Relaxed structures from a DFT study of Mg on Ga's site at the threading edge (a-type) dislocation in GaN (P63mc)

They can include metastable forms and reference structures, such as a clean host or a free molecule. Learned potentials proposed many of the starting structures, and made any amorphous part.

The defect in the dipole's cell (Ga339MgN340, charge -1), relaxed in r2SCAN:
680
Lattice="27.1054 0 -0.0001 1.511 27.6512 -0.0001 0 0 10.3674" pbc="T T T"
Ga 16.19 1.611 0.001
Ga 19.521 1.553 0
Ga 22.86 1.602 0
Ga 12.821 1.766 0.001
Ga 26.246 1.752 0.001
Ga 2.554 1.932 0.001
Ga 9.428 1.943 0.001
Ga 17.882 4.292 0
Ga 21.163 4.28 0
Ga 4.121 4.733 0.003
Ga 7.867 4.75 0.004
Ga 19.523 7.014 0.001
Ga 22.72 7.036 0
Ga 16.334 7.075 0
Ga 10.042 7.4 -0.001
Ga 17.974 9.808 0.003
Ga 21.075 9.775 0.003
Ga 14.91 9.943 0.003
Ga 24.165 9.853 0.004
Ga 27.193 10.048 0.003
Ga 11.895 10.131 0.004
Ga 8.968 10.416 -0.001
Ga 19.52 12.546 0.003
Ga 22.58 12.569 0.002
Ga 16.496 12.693 0.002
Ga 25.586 12.771 0.001
Ga 13.502 12.897 0.003
Ga 1.442 13.06 0.001
Ga 10.527 13.125 0.003
Ga 4.45 13.267 0.002
Ga 7.514 13.287 0.003
Ga 21.04 15.263 0.002
Ga 18.053 15.421 0.001
Ga 15.082 15.665 0.001
Ga 26.976 15.771 0
Ga 12.082 15.864 0.004
Ga 2.892 15.975 0.004
Ga 9.047 16.015 0.005
Ga 5.968 16.057 0.004
Ga 19.653 18.085 0.002
Ga 22.41 18.12 0.002
Ga 16.741 18.415 0.004
Ga 25.321 18.481 0
Ga 13.706 18.606 0.003
Ga 1.266 18.685 0.004
Ga 10.626 18.747 0.005
Ga 4.375 18.796 0.004
Ga 7.507 18.816 0.005
Ga 18.877 21.103 0.029
Ga 26.492 21.33 0
Ga 12.343 21.445 -0.001
Ga 2.65 21.487 0
Ga 9.119 21.541 0.001
Ga 5.891 21.556 0.001
Ga 21.031 23.695 0.006
Ga 17.54 23.888 0.014
Ga 24.537 23.909 0.006
Ga 14.152 24.072 0
Ga 27.942 24.097 0
Ga 4.194 24.24 0
Ga 10.812 24.224 0
Ga 7.506 24.282 0.001
Ga 19.348 26.491 -0.001
Ga 22.718 26.493 -0.001
Ga 15.946 26.658 0.003
Ga 26.136 26.662 0.002
Ga 2.439 26.839 0.001
Ga 12.557 26.835 0.001
Ga 5.834 26.99 0
Ga 9.177 26.989 0
N 17.976 9.812 1.948
N 21.078 9.777 1.947
N 24.172 9.857 1.947
N 11.876 10.144 1.949
N 27.211 10.055 1.946
N 3.035 10.376 1.927
N 8.941 10.418 1.929
N 5.988 10.65 1.905
N 19.526 12.554 1.937
N 22.576 12.577 1.936
N 16.496 12.692 1.943
N 25.582 12.779 1.941
N 13.506 12.914 1.948
N 1.437 13.067 1.939
N 10.531 13.135 1.942
N 4.438 13.293 1.933
N 7.525 13.314 1.934
N 21.045 15.282 1.92
N 18.031 15.396 1.93
N 24.021 15.482 1.93
N 15.079 15.682 1.945
N 26.976 15.783 1.94
N 12.084 15.879 1.946
N 2.887 15.99 1.942
N 9.056 16.031 1.944
N 5.969 16.069 1.944
N 19.566 18.023 1.88
N 22.474 18.17 1.906
N 16.689 18.44 1.942
N 25.37 18.497 1.934
N 13.68 18.62 1.945
N 1.287 18.694 1.944
N 4.384 18.801 1.948
N 7.509 18.821 1.949
N 10.62 18.757 1.949
N 18.508 21.216 1.89
N 23.516 21.193 1.911
N 15.458 21.309 1.944
N 26.592 21.341 1.948
N 19.523 1.537 1.965
N 16.191 1.593 1.967
N 22.86 1.579 1.966
N 26.253 1.728 1.966
N 12.815 1.75 1.966
N 2.561 1.91 1.969
N 9.42 1.925 1.969
N 5.994 2.086 1.976
N 17.881 4.28 1.962
N 21.166 4.266 1.961
N 24.475 4.337 1.963
N 14.585 4.373 1.964
N 0.732 4.495 1.966
N 11.24 4.536 1.967
N 4.168 4.707 1.975
N 7.817 4.726 1.976
N 19.524 7.009 1.956
N 22.735 7.03 1.956
N 16.322 7.073 1.957
N 25.957 7.144 1.957
N 13.118 7.211 1.959
N 2.093 7.361 1.955
N 9.89 7.413 1.957
N 5.211 7.796 1.955
N 6.78 7.806 1.956
N 14.903 9.949 1.95
N 12.305 21.449 1.952
N 2.683 21.484 1.952
N 9.111 21.537 1.955
N 5.899 21.551 1.954
N 21.034 23.664 1.979
N 17.507 23.912 1.973
N 24.56 23.91 1.967
N 14.134 24.067 1.961
N 27.956 24.082 1.96
N 4.199 24.223 1.961
N 10.807 24.211 1.961
N 7.507 24.268 1.962
N 19.35 26.474 1.97
N 22.718 26.471 1.97
N 15.935 26.648 1.967
N 26.144 26.641 1.966
N 2.444 26.814 1.965
N 12.552 26.816 1.965
N 5.831 26.967 1.967
N 9.179 26.968 1.968
Ga 22.022 20.082 2.398
Ga 17.851 0.676 2.592
Ga 21.194 0.674 2.592
Ga 14.471 0.83 2.594
Ga 24.586 0.823 2.594
Ga 0.887 0.998 2.595
Ga 11.085 1.003 2.595
Ga 4.307 1.169 2.593
Ga 7.68 1.171 2.592
Ga 16.217 3.439 2.594
Ga 19.521 3.381 2.594
Ga 22.832 3.423 2.593
Ga 12.88 3.588 2.594
Ga 26.186 3.564 2.594
Ga 2.483 3.749 2.599
Ga 9.498 3.767 2.599
Ga 5.994 3.965 2.599
Ga 17.909 6.123 2.595
Ga 21.136 6.108 2.594
Ga 14.685 6.216 2.594
Ga 24.375 6.177 2.594
Ga 0.529 6.332 2.594
Ga 11.448 6.376 2.594
Ga 3.817 6.531 2.595
Ga 8.174 6.552 2.596
Ga 19.52 8.848 2.596
Ga 16.401 8.915 2.598
Ga 22.651 8.869 2.596
Ga 25.758 8.982 2.598
Ga 13.322 9.055 2.599
Ga 1.699 9.188 2.599
Ga 10.29 9.246 2.6
Ga 4.61 9.553 2.594
Ga 7.377 9.569 2.593
Ga 17.98 11.648 2.595
Ga 21.059 11.609 2.594
Ga 24.133 11.692 2.595
Ga 14.941 11.793 2.597
Ga 27.149 11.9 2.594
Ga 11.945 11.997 2.596
Ga 3.006 12.198 2.595
Ga 8.972 12.24 2.596
Ga 5.987 12.406 2.596
Ga 19.516 14.379 2.587
Ga 22.578 14.4 2.589
Ga 16.49 14.526 2.594
Ga 25.576 14.617 2.59
Ga 13.523 14.766 2.594
Ga 1.435 14.9 2.593
Ga 10.529 14.969 2.596
Ga 4.445 15.099 2.597
Ga 7.506 15.12 2.597
Ga 21.042 17.102 2.564
Ga 18.058 17.222 2.575
Ga 23.99 17.317 2.577
Ga 15.134 17.533 2.591
Ga 26.932 17.62 2.591
Ga 12.116 17.718 2.594
Ga 2.859 17.814 2.595
Ga 5.951 17.891 2.595
Ga 9.052 17.856 2.596
Mg 19.709 19.856 2.628
Ga 16.962 20.289 2.566
Ga 25.076 20.31 2.584
Ga 13.849 20.453 2.587
Ga 28.222 20.519 2.587
Ga 4.306 20.629 2.591
Ga 10.689 20.588 2.59
Ga 7.503 20.65 2.592
Ga 19.164 22.884 2.582
Ga 22.894 22.916 2.582
Ga 15.772 23.124 2.579
Ga 26.309 23.151 2.581
Ga 2.558 23.31 2.587
Ga 12.437 23.279 2.587
Ga 5.863 23.384 2.59
Ga 9.145 23.371 2.59
Ga 21.031 25.548 2.587
Ga 17.6 25.728 2.593
Ga 24.471 25.731 2.591
Ga 14.208 25.897 2.591
Ga 27.883 25.909 2.591
Ga 4.166 26.061 2.591
Ga 7.506 26.11 2.591
Ga 10.838 26.051 2.591
N 17.912 6.127 4.548
N 21.129 6.114 4.548
N 14.709 6.216 4.547
N 24.35 6.181 4.547
N 0.449 6.323 4.544
N 11.532 6.363 4.545
N 3.561 6.489 4.525
N 8.437 6.509 4.526
N 19.517 8.841 4.541
N 16.402 8.904 4.541
N 22.645 8.862 4.54
N 13.339 9.04 4.541
N 25.743 8.968 4.538
N 1.662 9.167 4.535
N 10.332 9.222 4.537
N 4.539 9.538 4.506
N 7.453 9.554 4.506
N 17.968 11.628 4.535
N 21.058 11.592 4.533
N 24.142 11.671 4.533
N 14.936 11.778 4.539
N 27.158 11.881 4.535
N 11.941 11.976 4.54
N 3.004 12.192 4.527
N 8.978 12.233 4.528
N 5.989 12.37 4.516
N 19.501 14.345 4.52
N 22.593 14.366 4.52
N 16.49 14.52 4.532
N 25.591 14.597 4.529
N 13.515 14.744 4.539
N 1.445 14.888 4.533
N 10.522 14.957 4.537
N 4.453 15.082 4.531
N 7.5 15.102 4.532
N 21.045 17.008 4.487
N 18.087 17.238 4.513
N 23.994 17.289 4.507
N 15.148 17.514 4.536
N 26.923 17.609 4.534
N 12.119 17.706 4.541
N 2.857 17.805 4.538
N 9.049 17.847 4.541
N 5.949 17.884 4.54
N 21.81 19.873 4.535
N 17.14 20.25 4.535
N 24.94 20.303 4.541
N 13.904 20.449 4.548
N 28.181 20.52 4.546
N 4.294 20.633 4.547
N 10.703 20.589 4.548
N 7.502 20.654 4.547
N 17.847 0.702 4.56
N 21.197 0.702 4.559
N 14.471 0.853 4.558
N 24.586 0.853 4.557
N 0.887 1.028 4.559
N 11.085 1.027 4.56
N 4.313 1.203 4.564
N 7.675 1.203 4.564
N 19.52 3.399 4.555
N 22.83 3.443 4.555
N 16.217 3.456 4.555
N 12.888 3.603 4.556
N 26.178 3.584 4.555
N 2.47 3.764 4.563
N 9.512 3.778 4.564
N 5.995 4.025 4.576
N 20.253 19.854 4.641
N 19.211 22.948 4.564
N 22.861 22.961 4.558
N 15.785 23.13 4.553
N 26.298 23.171 4.552
N 2.555 23.33 4.552
N 12.44 23.292 4.553
N 5.862 23.4 4.552
N 9.145 23.385 4.552
N 21.033 25.586 4.566
N 17.604 25.747 4.562
N 24.468 25.758 4.559
N 14.208 25.919 4.557
N 27.883 25.939 4.556
N 4.17 26.09 4.557
N 7.505 26.132 4.557
N 10.834 26.076 4.558
Ga 4.884 7.714 5.09
Ga 7.11 7.729 5.091
Ga 16.19 1.612 5.184
Ga 19.522 1.553 5.184
Ga 22.86 1.602 5.184
Ga 12.821 1.767 5.185
Ga 26.246 1.752 5.185
Ga 2.554 1.932 5.185
Ga 9.428 1.943 5.185
Ga 5.995 2.118 5.182
Ga 17.882 4.292 5.184
Ga 21.163 4.28 5.184
Ga 14.592 4.384 5.182
Ga 24.466 4.353 5.182
Ga 0.71 4.508 5.18
Ga 11.263 4.543 5.18
Ga 4.121 4.733 5.187
Ga 7.867 4.75 5.187
Ga 19.523 7.014 5.184
Ga 22.72 7.036 5.184
Ga 16.334 7.075 5.184
Ga 25.911 7.146 5.182
Ga 13.166 7.209 5.182
Ga 1.945 7.352 5.183
Ga 10.042 7.401 5.183
Ga 17.974 9.808 5.187
Ga 21.075 9.775 5.186
Ga 14.91 9.944 5.187
Ga 24.166 9.852 5.187
Ga 27.194 10.048 5.187
Ga 11.895 10.131 5.187
Ga 3.011 10.376 5.182
Ga 8.968 10.416 5.183
Ga 5.989 10.575 5.171
Ga 19.52 12.546 5.185
Ga 22.58 12.568 5.186
Ga 16.497 12.693 5.186
Ga 25.586 12.771 5.184
Ga 13.502 12.898 5.186
Ga 1.442 13.06 5.185
Ga 10.527 13.125 5.187
Ga 4.45 13.267 5.186
Ga 7.514 13.287 5.187
Ga 21.041 15.261 5.177
Ga 18.055 15.423 5.18
Ga 24.015 15.476 5.178
Ga 15.082 15.666 5.185
Ga 26.977 15.771 5.183
Ga 12.082 15.864 5.188
Ga 2.893 15.975 5.187
Ga 9.047 16.015 5.189
Ga 5.968 16.057 5.188
Ga 19.659 18.087 5.193
Ga 22.415 18.129 5.158
Ga 16.744 18.418 5.179
Ga 25.322 18.48 5.183
Ga 13.707 18.605 5.187
Ga 1.266 18.685 5.187
Ga 10.627 18.747 5.189
Ga 4.375 18.796 5.188
Ga 7.507 18.816 5.188
Ga 18.876 21.116 5.199
Ga 23.192 21.121 5.168
Ga 15.588 21.283 5.178
Ga 26.492 21.331 5.178
Ga 12.344 21.446 5.184
Ga 2.651 21.487 5.183
Ga 9.119 21.541 5.185
Ga 5.891 21.557 5.185
Ga 21.033 23.696 5.18
Ga 17.536 23.894 5.182
Ga 24.537 23.909 5.182
Ga 14.152 24.073 5.182
Ga 27.942 24.097 5.182
Ga 4.194 24.24 5.183
Ga 10.812 24.224 5.183
Ga 7.507 24.282 5.184
Ga 19.348 26.492 5.183
Ga 22.718 26.493 5.182
Ga 15.944 26.66 5.187
Ga 26.136 26.662 5.185
Ga 2.439 26.839 5.185
Ga 12.557 26.835 5.185
Ga 5.834 26.99 5.184
Ga 9.177 26.989 5.184
N 19.522 1.533 7.149
N 22.859 1.576 7.15
N 26.252 1.727 7.149
N 17.881 4.279 7.146
N 21.166 4.265 7.145
N 24.474 4.336 7.146
N 14.585 4.371 7.147
N 0.732 4.495 7.15
N 19.524 7.008 7.14
N 22.734 7.03 7.14
N 16.322 7.073 7.141
N 25.956 7.144 7.141
N 13.119 7.211 7.143
N 2.093 7.361 7.139
N 9.891 7.412 7.141
N 5.211 7.796 7.139
N 6.78 7.806 7.14
N 17.976 9.813 7.132
N 21.078 9.777 7.131
N 24.171 9.858 7.131
N 14.904 9.952 7.134
N 11.876 10.144 7.133
N 27.211 10.054 7.129
N 3.035 10.376 7.111
N 8.942 10.418 7.112
N 5.988 10.65 7.089
N 19.525 12.557 7.121
N 22.574 12.579 7.12
N 16.501 12.7 7.127
N 25.582 12.776 7.124
N 13.507 12.915 7.131
N 1.436 13.068 7.123
N 10.532 13.136 7.126
N 4.438 13.293 7.117
N 7.526 13.314 7.118
N 21.037 15.288 7.098
N 18.044 15.421 7.113
N 24.022 15.473 7.111
N 15.081 15.683 7.128
N 26.975 15.783 7.124
N 12.086 15.88 7.13
N 2.886 15.99 7.126
N 9.057 16.032 7.128
N 5.97 16.069 7.127
N 19.568 18.094 7.104
N 22.486 18.124 7.077
N 16.691 18.438 7.117
N 25.365 18.497 7.118
N 13.683 18.62 7.129
N 1.286 18.695 7.127
N 4.383 18.801 7.131
N 7.51 18.821 7.133
N 10.622 18.757 7.132
N 18.58 21.158 7.122
N 23.47 21.178 7.104
N 15.491 21.299 7.129
N 26.582 21.342 7.129
N 12.315 21.447 7.136
N 2.679 21.483 7.136
N 9.114 21.537 7.139
N 5.899 21.551 7.138
N 17.512 23.887 7.149
N 24.56 23.901 7.148
N 14.138 24.061 7.144
N 27.956 24.081 7.144
N 4.199 24.223 7.145
N 10.809 24.21 7.145
N 7.507 24.268 7.145
N 26.142 26.638 7.149
N 2.443 26.813 7.148
N 12.554 26.814 7.149
N 16.192 1.589 7.15
N 12.817 1.747 7.15
N 2.561 1.909 7.152
N 9.421 1.924 7.153
N 5.995 2.086 7.159
N 11.241 4.535 7.151
N 4.168 4.707 7.158
N 7.817 4.725 7.159
N 21.034 23.642 7.159
N 19.351 26.463 7.154
N 22.716 26.464 7.153
N 15.939 26.639 7.151
N 5.831 26.967 7.151
N 9.18 26.967 7.151
Ga 19.913 19.929 7.668
Ga 22.137 19.953 7.655
Ga 17.851 0.671 7.776
Ga 21.193 0.669 7.776
Ga 14.473 0.825 7.778
Ga 24.585 0.821 7.777
Ga 0.887 0.998 7.779
Ga 11.086 1.001 7.779
Ga 4.307 1.169 7.776
Ga 7.681 1.17 7.776
Ga 16.218 3.436 7.777
Ga 19.521 3.379 7.777
Ga 22.831 3.421 7.777
Ga 12.881 3.587 7.778
Ga 26.185 3.564 7.778
Ga 2.482 3.749 7.782
Ga 9.499 3.767 7.782
Ga 5.995 3.965 7.783
Ga 17.909 6.122 7.778
Ga 21.136 6.107 7.778
Ga 14.686 6.215 7.778
Ga 24.374 6.176 7.778
Ga 0.529 6.332 7.777
Ga 11.449 6.376 7.778
Ga 3.817 6.531 7.779
Ga 8.175 6.552 7.78
Ga 19.52 8.848 7.78
Ga 16.402 8.916 7.781
Ga 22.65 8.869 7.78
Ga 25.757 8.982 7.782
Ga 13.323 9.056 7.782
Ga 1.699 9.187 7.783
Ga 10.291 9.246 7.784
Ga 4.61 9.553 7.777
Ga 7.377 9.57 7.777
Ga 17.98 11.649 7.78
Ga 21.058 11.61 7.778
Ga 24.131 11.692 7.779
Ga 14.944 11.798 7.78
Ga 27.15 11.899 7.778
Ga 11.946 11.998 7.78
Ga 3.006 12.199 7.779
Ga 8.973 12.241 7.78
Ga 5.987 12.407 7.779
Ga 19.514 14.379 7.774
Ga 22.574 14.401 7.772
Ga 16.499 14.536 7.775
Ga 25.578 14.611 7.774
Ga 13.526 14.766 7.778
Ga 1.435 14.901 7.777
Ga 10.53 14.969 7.779
Ga 4.445 15.099 7.781
Ga 7.506 15.12 7.781
Ga 21.041 17.089 7.756
Ga 18.054 17.242 7.772
Ga 24.006 17.295 7.766
Ga 15.135 17.533 7.775
Ga 26.932 17.621 7.775
Ga 12.118 17.719 7.778
Ga 2.858 17.814 7.779
Ga 5.951 17.891 7.779
Ga 9.053 17.856 7.779
Ga 16.985 20.258 7.774
Ga 25.077 20.314 7.765
Ga 13.863 20.453 7.769
Ga 28.218 20.519 7.77
Ga 4.305 20.629 7.774
Ga 10.694 20.588 7.774
Ga 7.504 20.65 7.775
Ga 19.161 22.907 7.782
Ga 22.904 22.925 7.771
Ga 15.77 23.116 7.768
Ga 26.312 23.153 7.768
Ga 2.559 23.31 7.772
Ga 12.438 23.277 7.771
Ga 5.863 23.383 7.774
Ga 9.146 23.371 7.774
Ga 21.032 25.539 7.772
Ga 17.602 25.714 7.776
Ga 24.471 25.727 7.774
Ga 14.209 25.893 7.775
Ga 27.883 25.909 7.775
Ga 10.839 26.05 7.775
Ga 4.166 26.06 7.775
Ga 7.506 26.109 7.775
N 17.846 0.701 9.743
N 21.197 0.701 9.743
N 14.471 0.851 9.741
N 24.586 0.853 9.741
N 0.887 1.028 9.743
N 11.085 1.027 9.743
N 4.313 1.203 9.747
N 7.675 1.203 9.747
N 19.52 3.398 9.738
N 22.83 3.443 9.738
N 16.217 3.455 9.739
N 12.888 3.602 9.739
N 26.178 3.584 9.739
N 2.47 3.764 9.746
N 9.512 3.778 9.747
N 17.912 6.127 9.732
N 21.129 6.114 9.731
N 14.709 6.216 9.731
N 24.35 6.181 9.73
N 0.448 6.323 9.727
N 11.532 6.363 9.728
N 3.561 6.489 9.708
N 8.437 6.509 9.709
N 19.517 8.841 9.724
N 16.402 8.904 9.725
N 22.645 8.862 9.724
N 13.339 9.04 9.724
N 25.743 8.968 9.722
N 1.662 9.167 9.719
N 10.332 9.222 9.721
N 4.538 9.538 9.689
N 7.452 9.554 9.69
N 17.968 11.628 9.718
N 21.057 11.592 9.717
N 24.142 11.672 9.717
N 14.936 11.778 9.721
N 27.158 11.882 9.719
N 11.941 11.976 9.723
N 3.003 12.192 9.71
N 8.978 12.233 9.712
N 5.989 12.37 9.7
N 19.501 14.346 9.705
N 22.59 14.367 9.703
N 16.49 14.52 9.713
N 25.59 14.597 9.713
N 13.515 14.743 9.722
N 1.444 14.888 9.716
N 10.522 14.956 9.72
N 4.453 15.082 9.715
N 7.499 15.102 9.716
N 21.047 17.008 9.666
N 18.078 17.234 9.694
N 23.991 17.29 9.695
N 15.146 17.513 9.72
N 26.923 17.609 9.717
N 12.118 17.706 9.725
N 2.857 17.805 9.722
N 9.048 17.847 9.724
N 5.949 17.884 9.723
N 20.249 19.848 9.709
N 21.82 19.864 9.695
N 17.129 20.241 9.724
N 24.94 20.302 9.718
N 13.903 20.449 9.729
N 28.179 20.52 9.728
N 4.294 20.633 9.73
N 10.702 20.588 9.731
N 7.502 20.654 9.731
N 19.217 22.944 9.745
N 22.86 22.961 9.74
N 15.787 23.129 9.738
N 26.297 23.17 9.737
N 2.555 23.33 9.736
N 12.44 23.292 9.737
N 5.862 23.4 9.736
N 9.145 23.385 9.736
N 21.034 25.584 9.747
N 17.605 25.74 9.743
N 24.468 25.757 9.741
N 14.209 25.918 9.74
N 27.883 25.939 9.74
N 4.17 26.09 9.741
N 7.505 26.132 9.74
N 10.834 26.076 9.741
N 5.995 4.025 9.759
Ga 4.884 7.714 10.273
Ga 7.11 7.729 10.274
Ga 5.995 2.118 10.366
Ga 14.592 4.384 10.366
Ga 24.466 4.353 10.366
Ga 0.71 4.508 10.364
Ga 11.263 4.543 10.364
Ga 25.911 7.147 10.366
Ga 13.166 7.209 10.366
Ga 1.945 7.353 10.366
Ga 3.011 10.376 10.366
Ga 5.989 10.575 10.355
Ga 24.014 15.475 10.366
Ga 23.201 21.129 10.366
Ga 15.587 21.282 10.364
